Relaxed point defects in Mg3TeSe2 (Cmcm)

Each is one defect in a periodic cell, named by the atoms that it adds and removes. Nearby atoms may have rearranged, and its site needn't be the most stable one. Unless it was free, the lattice is the bulk crystal's, which may come from another functional.

Te in place of one Mg atom (Mg47Se32Te17, charge +2), relaxed in r2SCAN+rVV10:
96
Lattice="0 13.7149 0 -11.9015 6.8575 0 0 6.8575 13.0959" pbc="T T T"
Mg -2.21 3.5 0.01
Mg -9.692 10.358 0.011
Te -5.957 5.747 1.639
Se -1.983 5.72 1.634
Se -3.979 9.146 1.63
Se -7.934 9.157 1.637
Te 0 9.188 1.606
Se -9.919 12.578 1.634
Te -5.944 12.606 1.637
Se -2.005 12.57 1.599
Se -7.923 16.002 1.631
Se -3.968 16.015 1.636
Se -9.895 19.428 1.601
Te 0 2.408 1.711
Mg -2.258 3.466 3.308
Mg -0.001 6.848 3.253
Mg -8.082 6.911 3.295
Mg -3.786 6.853 3.274
Mg -2.161 10.19 3.307
Mg -9.645 10.324 3.308
Mg -5.927 10.293 3.276
Mg -8.117 13.709 3.274
Mg -3.82 13.768 3.295
Mg -9.742 17.047 3.306
Mg -5.977 17.15 3.276
Mg -0.003 13.795 3.418
Te -0.001 4.515 4.87
Te -5.938 7.977 4.91
Se -1.971 7.976 4.903
Se -7.904 11.429 4.924
Se -3.945 11.433 4.877
Te -0.001 11.398 4.89
Se -9.932 14.834 4.903
Te -5.965 14.834 4.91
Se -1.992 14.859 4.912
Se -7.958 18.29 4.876
Se -4 18.288 4.924
Se -9.911 21.717 4.912
Mg -3.786 6.865 6.538
Mg -0.001 6.865 6.489
Mg -9.725 10.282 6.537
Mg -5.929 10.286 6.537
Mg -2.171 10.282 6.539
Mg -8.117 13.721 6.538
Mg -3.784 13.705 6.539
Mg -9.732 17.139 6.539
Mg -5.974 17.143 6.537
Mg -2.179 17.14 6.537
Mg -8.12 20.562 6.539
Mg 0 13.704 6.589
Se -7.899 9.137 8.149
Se -4.003 15.996 8.149
Se -1.991 5.705 8.159
Se -3.949 9.134 8.201
Te 0 9.176 8.19
Se -9.912 12.563 8.159
Te -5.938 12.59 8.165
Se -1.968 12.589 8.174
Se -7.954 15.991 8.201
Te -0.001 16.056 8.207
Se -9.934 19.446 8.174
Te -5.966 19.448 8.164
Mg -0.002 6.777 9.655
Mg -5.933 10.276 9.8
Mg -2.162 10.376 9.77
Mg -8.083 13.653 9.782
Mg -3.788 13.716 9.8
Mg -0.001 13.721 9.823
Mg -5.97 17.134 9.8
Mg -2.264 17.101 9.77
Mg -9.741 17.234 9.769
Mg -3.821 20.511 9.781
Mg -8.115 20.573 9.8
Mg -9.639 23.958 9.769
Se -7.926 11.413 11.445
Se -3.98 11.422 11.444
Te -5.959 14.823 11.443
Se -1.985 14.84 11.442
Te -0.001 18.169 11.369
Se -7.924 18.278 11.445
Se -3.977 18.271 11.445
Se -9.919 21.699 11.441
Te -5.945 21.68 11.441
Se -2.008 7.997 11.473
Te -0.001 11.384 11.467
Se -9.897 14.855 11.477
Te 0 6.864 13.09
Mg -5.951 10.285 13.087
Mg -8.046 13.714 13.088
Mg -3.784 13.711 13.086
Mg -0.001 13.712 13.086
Mg -5.951 17.143 13.087
Mg -2.213 17.066 13.062
Mg -8.119 20.569 13.086
Mg -3.856 20.574 13.087
Mg -9.69 23.924 13.063

One Te vacancy (Mg48Se32Te15, charge +2), relaxed in r2SCAN+rVV10:
95
Lattice="0 13.7149 0 -11.9015 6.8575 0 0 6.8575 13.0959" pbc="T T T"
Mg 0 6.833 -0.001
Se -1.983 5.635 1.639
Te -5.962 5.722 1.638
Se -8.006 9.133 1.638
Se -3.961 9.136 1.638
Te 0 9.146 1.638
Se -9.919 12.492 1.639
Te -5.939 12.58 1.638
Se -1.906 12.636 1.638
Se -7.94 15.991 1.638
Se -3.894 15.99 1.638
Se -9.995 19.492 1.638
Mg -8.134 6.828 3.28
Mg -3.793 6.834 3.285
Mg 0 6.833 3.278
Mg -2.156 10.23 3.298
Mg -5.917 10.282 3.295
Mg -8.109 13.691 3.285
Mg -3.768 13.686 3.28
Mg -9.746 17.087 3.298
Mg -5.984 17.139 3.295
Mg -2.347 3.493 3.37
Mg -9.555 10.35 3.37
Mg 0 13.515 3.387
Te 0 4.424 4.779
Se -1.932 14.839 4.834
Se -9.97 21.697 4.833
Te -5.961 7.95 4.901
Se -1.977 7.938 4.907
Se -3.945 11.397 4.912
Se -9.925 14.796 4.908
Te -5.941 14.808 4.901
Se -7.957 18.253 4.912
Te 0 11.296 4.977
Se -7.873 11.425 4.976
Se -4.029 18.282 4.976
Mg 0 6.806 6.527
Mg -3.764 13.678 6.536
Mg -8.137 20.535 6.535
Mg -3.785 6.848 6.569
Mg -5.923 10.249 6.566
Mg -2.183 10.227 6.57
Mg -9.736 10.262 6.566
Mg -8.116 13.705 6.569
Mg 0 13.654 6.587
Mg -9.718 17.084 6.57
Mg -5.978 17.107 6.566
Mg -2.166 17.119 6.566
Se -1.968 5.685 8.172
Se -7.934 9.105 8.168
Se -3.967 9.105 8.205
Te 0 9.131 8.204
Se -9.933 12.543 8.171
Se -1.969 12.542 8.201
Te -5.951 12.583 8.186
Se -7.934 15.962 8.205
Se -3.967 15.962 8.168
Te 0 15.986 8.166
Se -9.933 19.4 8.201
Te -5.951 19.441 8.186
Mg 0 6.798 9.786
Mg -5.978 10.25 9.806
Mg -2.165 10.262 9.807
Mg -8.138 13.678 9.837
Mg -3.785 13.705 9.803
Mg 0 13.663 9.846
Mg -9.736 17.119 9.806
Mg -5.924 17.108 9.806
Mg -2.183 17.083 9.802
Mg -3.763 20.536 9.837
Mg -8.116 20.563 9.803
Mg -9.719 23.941 9.802
Se -4.029 11.425 11.396
Te 0 18.153 11.394
Se -7.873 18.282 11.396
Se -1.931 7.981 11.539
Se -7.957 11.395 11.46
Se -9.971 14.839 11.54
Te -5.961 14.807 11.467
Se -1.977 14.796 11.465
Se -3.945 18.254 11.459
Se -9.925 21.653 11.464
Te -5.94 21.665 11.467
Te -0.001 11.281 11.596
Mg -2.347 10.351 13.003
Mg -9.555 17.207 13.003
Mg 0 20.371 12.986
Mg -8.133 13.685 13.092
Mg -3.794 13.692 13.087
Mg -5.917 17.139 13.076
Mg -2.156 17.087 13.074
Mg -8.108 20.549 13.086
Mg -3.768 20.543 13.092
Mg -9.746 23.944 13.074
Mg -5.984 23.996 13.077

One Mg vacancy (Mg47Se32Te16, charge -2), relaxed in r2SCAN+rVV10:
95
Lattice="0 13.7149 0 -11.9015 6.8575 0 0 6.8575 13.0959" pbc="T T T"
Mg -8.195 6.855 0.006
Mg -3.761 6.857 0.007
Mg 0.001 6.855 0.007
Mg -5.949 10.284 0.006
Mg -2.134 10.348 0.016
Mg -8.139 13.715 0.007
Mg -3.705 13.712 0.006
Mg -5.951 17.142 0.006
Mg -9.766 17.206 0.016
Te 0.001 2.28 1.621
Te -5.936 5.742 1.636
Se -1.969 5.718 1.643
Se -7.921 9.141 1.642
Se -3.974 9.136 1.635
Se -9.931 12.577 1.643
Te -5.964 12.6 1.636
Se -7.926 15.994 1.635
Se -3.978 15.999 1.642
Te 0 9.168 1.665
Se -2.068 12.508 1.701
Se -9.832 19.366 1.701
Mg 0 13.57 2.938
Mg -2.105 3.387 3.255
Mg -8.117 6.82 3.292
Mg -3.764 6.848 3.27
Mg 0.001 6.861 3.3
Mg -9.796 10.244 3.255
Mg -5.971 10.275 3.268
Mg -2.215 10.31 3.276
Mg -8.137 13.706 3.27
Mg -3.783 13.677 3.291
Mg -5.93 17.133 3.268
Mg -9.685 17.168 3.276
Te -5.949 7.956 4.914
Se -1.984 7.99 4.923
Se -7.938 11.411 4.898
Te 0.001 11.405 4.896
Se -9.917 14.848 4.922
Te -5.952 14.813 4.914
Se -1.994 14.844 4.915
Se -3.963 18.269 4.898
Se -9.907 21.702 4.915
Te 0.001 4.557 4.956
Se -4.008 11.403 4.956
Se -7.893 18.26 4.956
Mg 0.001 13.746 6.449
Mg -3.767 6.836 6.551
Mg -9.713 10.284 6.555
Mg -5.964 10.286 6.556
Mg -2.163 10.285 6.555
Mg -8.133 13.693 6.551
Mg -3.768 13.731 6.558
Mg -9.737 17.143 6.555
Mg -5.936 17.143 6.556
Mg -2.187 17.142 6.555
Mg -8.133 20.588 6.558
Mg 0 6.822 6.659
Te 0 16.011 8.148
Se -1.991 5.723 8.196
Se -7.939 9.156 8.212
Se -4.009 9.167 8.154
Te 0 9.163 8.209
Se -9.909 12.581 8.196
Te -5.945 12.618 8.198
Se -1.985 12.578 8.186
Se -7.89 16.024 8.154
Se -3.961 16.014 8.211
Se -9.915 19.436 8.186
Te -5.955 19.476 8.198
Mg -5.97 10.295 9.841
Mg -2.216 10.258 9.833
Mg -3.762 13.722 9.84
Mg 0.001 13.71 9.808
Mg -8.117 13.75 9.816
Mg -9.684 17.116 9.832
Mg -5.93 17.153 9.841
Mg -8.138 20.579 9.841
Mg -3.783 20.608 9.815
Mg -2.102 17.18 9.853
Mg -9.799 24.038 9.854
Mg 0.001 6.999 10.171
Se -2.07 8.059 11.408
Te 0 11.402 11.44
Se -9.83 14.918 11.408
Se -7.927 11.428 11.465
Se -3.976 11.433 11.474
Te -5.938 14.825 11.47
Se -1.968 14.851 11.467
Se -7.925 18.291 11.474
Se -3.973 18.286 11.465
Te 0 18.288 11.488
Se -9.933 21.709 11.467
Te -5.962 21.682 11.47
Mg -2.135 10.221 13.092
Mg -9.765 17.079 13.092
